Relaxed surfaces of TeBa3O6 (I4/m)

Miller indices refer to the conventional cell with roughly a = 13.8 Å, c = 8.8 Å. A slab's termination, or an adsorbate's site, needn't be the most stable one. Unless it was free, the lattice is the bulk crystal's, which may come from another functional.

A (211) slab (45 Ba, 90 O and 15 Te atoms), relaxed in r2SCAN with the first 55 atoms held:
150
Lattice="10.6787 0 0 5.1448 15.5241 0 0 0 30.6683" pbc="T T F"
Ba 3.128 0.05 12.647
Ba 14.276 12.821 12.666
Ba 8.834 3.149 12.951
Ba 8.537 9.001 13.237
Ba 3.862 6.248 13.255
O 6.433 7.267 13.863
Ba 10.811 6.284 14.053
Ba 4.986 9.59 14.142
O 7.542 1.411 14.175
Ba 5.17 2.895 14.16
O 12.982 10.845 14.185
Ba 10.484 12.486 14.214
O 2.243 4.481 14.277
O 13.129 8.071 14.326
O 7.632 13.852 14.327
O 12.964 14.229 14.326
O 2.47 1.76 14.41
O 7.788 4.935 14.384
O 10.709 9.335 14.407
O 7.78 11.126 14.41
O 10.475 15.47 14.386
Ba 10.68 0.126 14.502
O 5.327 12.324 14.549
O 10.692 2.923 14.59
Te 6.976 0.076 15.426
Te 12.318 9.476 15.407
Te 1.66 3.12 15.547
O 5.293 5.311 15.469
Te 6.989 6.298 15.477
O 8.686 7.286 15.485
Te 7.003 12.521 15.528
O 8.651 0.272 16.405
O 3.287 9.674 16.364
O 6.199 1.471 16.544
O 3.27 3.262 16.547
O 11.509 10.836 16.544
Ba 13.978 12.47 16.452
O 11.529 4.525 16.628
O 6.191 7.661 16.57
O 8.648 12.651 16.567
O 6.16 13.891 16.628
O 11.492 14.268 16.627
Ba 3.495 0.111 16.74
O 11.736 8.116 16.677
O 0.996 1.752 16.769
Ba 8.993 3.007 16.812
Ba 8.809 9.702 16.794
O 6.436 11.185 16.779
Ba 3.168 6.312 16.901
O 7.546 5.329 17.091
Ba 5.442 3.595 17.717
Ba 10.117 6.349 17.699
Ba 5.145 9.447 18.003
Ba 10.851 12.546 18.306
Ba 15.527 15.3 18.288
Ba 7.72 0.005 8.25
Ba 1.408 2.655 8.332
Ba 6.578 12.913 8.323
O 1.377 0.023 8.498
O 9.736 1.411 9.082
O 5.709 10.801 9.122
Ba 13.601 11.69 9.085
O 14.889 14.138 9.071
O 6.153 1.663 9.212
Ba 8.5 3.837 9.228
O 5.975 4.513 9.161
O 11.087 11.043 9.181
O 11.268 13.873 9.208
O 3.652 2.854 9.273
O 11.461 4.859 9.308
O 5.797 7.916 9.278
Ba 3.949 0.01 9.395
Ba 3.388 6.649 9.395
O 11.471 7.698 9.409
Ba 9.144 9.186 9.428
O 8.784 12.608 9.408
O 9.034 6.345 9.49
O 3.424 9.314 9.59
Te 0.083 0.007 10.042
Te 5.292 3.128 10.265
Te 5.214 9.376 10.344
Te 10.484 12.435 10.341
Te 10.723 6.29 10.433
O 1.204 1.36 10.82
O 6.34 14.164 10.826
Ba 6.863 6.391 11.231
O 6.979 9.409 11.194
O 6.932 3.219 11.301
O 12.183 12.367 11.29
O 4.47 4.461 11.431
O 4.673 1.722 11.504
O 12.359 6.281 11.543
O 9.746 11.078 11.537
O 14.67 15.502 11.516
O 10.025 4.878 11.569
O 4.556 8.059 11.637
O 4.624 10.775 11.587
O 9.866 13.842 11.558
O 9.979 7.631 11.662
Ba 1.922 3.571 11.819
Ba 12.305 9.321 11.787
Ba 7.239 12.032 11.865
Ba 6.842 0.065 11.956
O 13.646 13.284 18.858
Ba 7.287 12.564 19.077
O 2.035 0.01 19.181
O 9.448 4.535 19.238
O 3.845 7.723 19.237
Ba 11.958 8.971 19.194
O 9.41 10.665 19.208
O 4.365 1.465 19.298
O 9.452 1.859 19.343
Ba 1.614 3.306 19.28
O 4.057 5.001 19.291
O 12.293 6.229 19.361
O 7.132 9.316 19.472
O 9.475 14.2 19.635
O 7.019 3.207 19.717
O 9.497 7.97 19.738
Ba 7.101 6.286 19.852
Ba 6.972 0.31 20.012
O 5.056 11.772 20.03
O 13.214 10.83 20.108
Te 3.431 0.24 20.483
Te 3.262 6.347 20.484
Te 8.766 3.27 20.574
Te 8.676 9.531 20.643
Te 14.02 12.502 20.594
O 14.953 14.122 21.134
O 12.3 13.106 21.226
O 2.545 1.725 21.302
O 10.547 3.352 21.361
O 4.927 6.513 21.409
O 7.859 11.162 21.433
Ba 4.812 3.289 21.502
O 13.082 7.779 21.539
Ba 5.319 9.116 21.476
O 8.215 4.768 21.615
O 2.578 4.944 21.553
Ba 10.636 5.968 21.593
O 7.632 14.457 21.646
O 4.913 0.295 21.705
O 8.261 1.852 21.748
O 10.276 9.864 21.657
Ba 10.777 0.915 21.933
O 7.785 8.386 21.858
Ba 9.926 13.029 21.948
O 14.449 11.638 22.364
Ba 6.083 12.682 22.462
Ba 12.505 10.007 22.551

A (110) slab (30 Ba, 60 O and 10 Te atoms), relaxed in r2SCAN with the first 58 atoms held:
100
Lattice="8.8766 0 0 4.4383 9.7127 0 0 0 35.2254" pbc="T T F"
O 4.438 7.847 12.145
O 4.438 4.494 12.556
Te 0 0 12.756
O 1.921 0 12.756
Ba 4.438 0 12.756
O 6.955 0 12.756
O 8.877 5.219 12.957
O 8.877 1.865 13.368
Ba 2.408 3.101 13.858
Ba 6.468 3.101 13.858
O 8.877 7.67 14.177
Ba 4.438 6.274 14.458
O 4.438 9.101 14.622
O 4.438 1.42 14.799
O 6.928 5.86 14.763
Te 8.877 5.859 14.799
O 10.825 5.86 14.763
O 8.877 4.089 15.491
O 4.438 3.852 15.88
Ba 6.847 8.611 15.857
Ba 10.907 8.611 15.857
Ba 8.877 1.702 16.195
O 2.49 2.007 16.609
Te 4.438 2.043 16.61
O 6.387 2.007 16.609
O 8.877 6.589 16.609
O 4.438 6.978 16.845
O 4.438 0.201 17.25
Ba 2.219 4.856 17.613
Ba 6.657 4.856 17.613
O 4.438 9.512 17.975
O 4.438 2.734 18.38
O 8.877 3.124 18.617
Te 4.438 7.67 18.615
O 6.387 7.706 18.616
O 11.366 7.706 18.616
Ba 8.877 8.011 19.03
O 4.438 5.861 19.345
Ba 2.03 1.102 19.368
Ba 6.847 1.102 19.368
O 8.877 5.624 19.735
Te 8.877 3.854 20.426
O 4.438 8.293 20.427
O 1.949 3.853 20.462
O 6.928 3.853 20.462
O 4.438 0.612 20.604
Ba 4.438 3.439 20.767
O 8.877 2.042 21.049
Ba 6.468 6.612 21.367
Ba 11.285 6.612 21.367
O 8.877 7.847 21.857
O 8.877 4.494 22.268
Ba 0 0 22.469
O 2.517 0 22.469
Te 4.438 0 22.469
O 6.359 0 22.469
O 4.438 5.219 22.67
O 4.438 1.865 23.081
O 9.137 6.394 7.987
Ba 7.086 4.725 8.174
O 8.497 9.671 8.516
O 8.538 2.753 8.645
Ba 2.36 1.999 8.782
O 4.67 3.265 8.894
Te 8.862 7.903 9.012
O 6.976 7.438 9.111
O 10.76 8.285 9.153
Ba 4.499 8.115 9.377
Ba 6.445 1.218 9.558
O 4.439 5.752 10.127
O 2.582 3.774 10.738
Te 4.541 3.933 10.707
O 6.511 4.111 10.783
O 8.867 0.588 10.875
O 8.902 7.672 10.881
Ba 8.94 3.262 11.097
O 4.724 2.136 11.353
Ba 11.062 6.516 11.679
Ba 6.765 6.613 11.839
Ba 2.112 3.099 23.386
Ba 6.691 3.197 23.546
O 4.152 7.576 23.872
Ba 8.813 6.451 24.129
O 8.851 2.041 24.344
O 11.243 5.602 24.443
O 8.886 9.125 24.35
Te 4.336 5.78 24.518
O 6.295 5.938 24.487
O 4.437 3.961 25.098
Ba 11.308 8.495 25.667
Ba 4.378 1.597 25.848
O 6.994 1.428 26.072
O 1.9 2.274 26.114
Te 8.891 1.809 26.214
O 4.206 6.448 26.332
Ba 6.516 7.714 26.443
O 9.215 6.959 26.58
O 0.379 0.042 26.71
Ba 10.667 4.988 27.051
O 8.616 3.319 27.239

A (001) slab (45 Ba, 90 O and 15 Te atoms), relaxed in r2SCAN with the first 50 atoms held:
150
Lattice="13.7358 0 0 0 13.7358 0 0 0 27.1937" pbc="T T F"
O 6.868 6.868 12.338
O 4.143 1.305 12.366
Ba 10.764 1.413 12.447
Ba 1.413 2.972 12.447
O 12.43 4.143 12.366
O 1.305 9.592 12.366
Ba 12.322 10.764 12.447
Ba 2.972 12.322 12.447
O 9.592 12.43 12.366
Ba 6.868 0 12.636
Ba 0 6.868 12.636
Ba 5.454 3.896 12.825
Ba 9.84 5.454 12.825
Ba 3.896 8.281 12.825
Ba 8.281 9.84 12.825
O 0 0 12.934
O 8.173 2.725 12.907
O 2.725 5.563 12.907
O 11.011 8.173 12.907
O 5.563 11.011 12.907
Te 0 0 14.855
O 11.984 0.886 14.855
O 8.911 0.958 14.855
Ba 3.635 1.228 14.855
O 0.886 1.751 14.855
O 6.353 1.935 14.855
Te 8.148 2.698 14.855
O 9.904 3.548 14.855
Ba 12.507 3.635 14.855
O 3.548 3.832 14.855
O 7.308 4.42 14.855
O 0.958 4.825 14.855
Te 2.698 5.588 14.855
O 4.42 6.428 14.855
O 11.801 6.353 14.855
Ba 6.868 6.868 14.855
O 9.316 7.308 14.855
O 1.935 7.383 14.855
Te 11.037 8.148 14.855
O 12.778 8.911 14.855
O 6.428 9.316 14.855
O 10.188 9.904 14.855
Ba 1.228 10.101 14.855
O 3.832 10.188 14.855
Te 5.588 11.037 14.855
O 7.383 11.801 14.855
O 12.849 11.984 14.855
Ba 10.101 12.507 14.855
O 1.751 12.849 14.855
O 4.825 12.778 14.855
O 7.676 2.626 7.946
O 2.626 6.06 7.946
O 11.11 7.676 7.946
O 6.06 11.11 7.946
O 0 0 8.003
Ba 5.585 3.747 8.14
Ba 9.989 5.585 8.14
Ba 3.747 8.151 8.14
Ba 8.151 9.989 8.14
Ba 6.868 0 8.525
O 4.12 1.211 8.457
Ba 11.083 1.292 8.452
Ba 1.292 2.653 8.452
O 12.525 4.12 8.457
Ba 0 6.868 8.525
O 6.868 6.868 8.455
O 1.211 9.615 8.457
Ba 12.444 11.083 8.452
Ba 2.653 12.444 8.452
O 9.615 12.525 8.457
Ba 8.164 3.209 10.337
Ba 3.209 5.571 10.337
Ba 10.527 8.164 10.337
Ba 5.571 10.527 10.337
O 2.429 0.405 10.426
Te 4.155 1.26 10.408
O 5.879 2.05 10.434
O 13.331 2.429 10.426
O 3.237 2.974 10.351
O 10.762 3.237 10.351
Te 12.476 4.155 10.408
O 6.006 5.089 10.405
O 11.686 5.879 10.434
O 8.647 6.006 10.405
Te 6.868 6.868 10.375
O 5.089 7.73 10.405
O 2.05 7.857 10.434
O 7.73 8.647 10.405
Te 1.26 9.581 10.408
O 2.974 10.498 10.351
O 10.498 10.762 10.351
O 0.405 11.307 10.426
O 7.857 11.686 10.434
Te 9.581 12.476 10.408
O 11.307 13.331 10.426
Ba 0 0 10.532
O 8.813 0.527 10.474
O 0.527 4.923 10.474
O 13.209 8.813 10.474
O 4.923 13.209 10.474
O 0 0 16.821
O 8.142 2.774 16.848
O 2.774 5.593 16.848
O 10.962 8.142 16.848
O 5.593 10.962 16.848
Ba 6.868 0 16.898
Ba 5.425 4.053 16.863
Ba 9.683 5.425 16.863
Ba 0 6.868 16.898
Ba 4.053 8.311 16.863
Ba 8.311 9.683 16.863
O 4.547 1.511 17.169
O 12.225 4.547 17.169
O 1.511 9.189 17.169
O 9.189 12.225 17.169
Ba 10.762 1.479 17.324
Ba 1.479 2.974 17.324
O 6.868 6.868 17.277
Ba 12.257 10.762 17.324
Ba 2.974 12.257 17.324
O 8.947 0.47 18.983
O 2.432 0.758 18.989
Te 4.236 1.361 19.009
O 12.978 2.432 18.989
O 3.544 3.156 19.015
O 10.58 3.544 19.015
Te 12.375 4.236 19.009
O 0.47 4.789 18.983
O 13.266 8.947 18.983
Te 1.361 9.5 19.009
O 3.156 10.192 19.015
O 10.192 10.58 19.015
O 0.758 11.304 18.989
Te 9.5 12.375 19.009
O 11.304 12.978 18.989
O 4.789 13.266 18.983
Te 6.868 6.868 19.129
Ba 0 0 19.4
O 6.021 5.178 19.375
O 8.558 6.021 19.375
O 5.178 7.715 19.375
O 7.715 8.558 19.375
Ba 8.063 3.127 19.601
Ba 3.127 5.673 19.601
Ba 10.609 8.063 19.601
Ba 5.673 10.609 19.601
O 5.82 1.918 19.788
O 11.817 5.82 19.788
O 1.918 7.916 19.788
O 7.916 11.817 19.788

A (130) slab (45 Ba, 90 O and 15 Te atoms), relaxed in r2SCAN with the first 52 atoms held:
150
Lattice="8.8766 0 0 4.4383 21.7183 0 0 0 28.8174" pbc="T T F"
O 4.438 15.993 12.244
O 4.438 18.769 12.23
O 8.877 3.987 12.731
O 8.877 21.484 12.679
Ba 2.03 2.063 12.82
Ba 6.847 2.063 12.82
O 4.438 8.618 12.758
Ba 2.03 6.716 12.912
Ba 6.847 6.716 12.912
O 8.877 12.858 12.897
Ba 2.219 10.859 13.021
Ba 6.657 10.859 13.021
O 8.877 8.86 13.144
Ba 6.847 15.002 13.13
Ba 10.907 15.002 13.13
Ba 6.847 19.655 13.221
Ba 10.907 19.655 13.221
O 4.438 13.1 13.283
O 8.877 17.732 13.311
O 8.877 0.234 13.362
O 4.438 2.949 13.811
O 4.438 5.725 13.798
Ba 4.438 17.359 14.686
O 8.877 6.805 14.836
O 4.438 10.982 15.019
O 8.877 15.544 14.958
O 1.949 8.687 15.121
O 6.928 8.687 15.121
Te 8.877 8.704 15.089
O 4.438 19.809 15.123
Ba 4.438 0.507 15.177
O 2.517 4.344 15.192
Te 4.438 4.344 15.192
O 6.359 4.344 15.192
Ba 8.877 4.344 15.192
Ba 4.438 8.18 15.208
Te 4.438 12.927 15.176
O 6.387 12.959 15.193
O 11.366 12.959 15.193
O 6.928 17.446 15.192
O 10.825 17.446 15.192
Te 8.877 17.478 15.209
O 1.949 0 15.264
O 6.928 0 15.264
O 8.877 10.596 15.262
Te 4.438 21.701 15.296
O 4.438 14.861 15.427
O 8.877 19.423 15.365
O 8.877 1.882 15.549
Ba 8.877 13.047 15.699
O 4.438 2.962 16.587
O 4.438 5.738 16.574
O 4.438 21.203 8.25
O 8.877 7.598 8.287
O 8.877 16.649 8.295
O 4.438 12.471 8.478
O 4.438 3.888 8.631
Ba 6.515 19.876 8.576
Ba 11.238 19.876 8.576
O 4.438 0.36 8.803
Ba 2.044 6.357 8.832
Ba 6.832 6.357 8.832
Ba 6.955 15.237 8.794
Ba 10.798 15.237 8.794
Ba 2.501 2.353 8.891
Ba 6.375 2.353 8.891
O 8.877 4.405 8.911
O 4.438 9.07 8.915
Ba 2.556 11.032 8.971
Ba 6.321 11.032 8.971
O 8.877 13.304 9.014
O 4.438 15.949 9.497
O 4.438 18.755 9.518
O 8.877 19.898 10.371
Ba 8.877 8.737 10.507
O 4.438 6.853 10.584
Te 4.438 0.036 10.733
O 8.877 2.276 10.688
O 8.877 11.164 10.725
Ba 8.877 17.483 10.745
O 2.489 0.033 10.758
O 6.387 0.033 10.758
Te 8.877 4.209 10.821
Te 4.438 8.761 10.827
Ba 4.438 13.549 10.807
O 6.37 17.333 10.833
O 11.383 17.333 10.833
Ba 4.438 21.337 10.831
O 1.944 4.245 10.852
O 6.933 4.245 10.852
O 2.492 8.745 10.854
O 6.385 8.745 10.854
Te 8.877 13.047 10.934
Te 4.438 17.353 10.853
O 4.438 1.928 10.995
O 4.438 10.716 11.04
O 6.931 13.072 10.954
O 10.822 13.072 10.954
O 8.877 6.148 11.061
O 8.877 14.962 11.186
Ba 4.438 4.445 11.321
O 8.877 8.457 17.051
O 4.438 12.7 17.124
O 8.877 17.374 17.142
Ba 2.309 10.739 17.153
Ba 6.568 10.739 17.153
Ba 6.508 15.313 17.257
Ba 11.245 15.313 17.257
O 4.438 17.606 17.279
Ba 6.683 19.547 17.295
Ba 11.07 19.547 17.295
O 4.438 21.517 17.268
Ba 2.128 6.601 17.536
Ba 6.749 6.601 17.536
O 4.438 9.122 17.528
O 8.877 21.507 17.501
Ba 2.114 2.038 17.551
Ba 6.762 2.038 17.551
O 8.877 4.94 17.582
O 8.877 14.76 18.428
O 8.877 11.193 18.583
O 7.011 12.994 18.698
O 10.742 12.994 18.698
Te 4.438 17.367 19.124
Te 8.877 13.008 19.223
O 4.438 15.466 19.185
O 6.343 17.304 19.205
O 11.41 17.304 19.205
O 8.877 2.541 19.349
O 1.92 4.359 19.33
O 6.956 4.359 19.33
O 2.512 8.718 19.273
O 6.364 8.718 19.273
Te 8.877 21.614 19.349
Te 8.877 4.446 19.367
Te 4.438 8.752 19.364
O 6.958 21.655 19.378
O 10.795 21.655 19.378
O 4.438 6.879 19.518
O 4.438 1.765 19.639
Ba 4.438 12.916 19.67
Ba 8.877 17.205 19.741
O 4.438 19.125 19.74
Ba 4.438 4.318 19.788
Ba 8.877 8.873 19.844
O 8.877 19.785 19.76
Ba 4.438 21.6 19.961
O 8.877 6.157 20.113
O 4.438 10.381 20.24
O 8.877 13.112 21.02
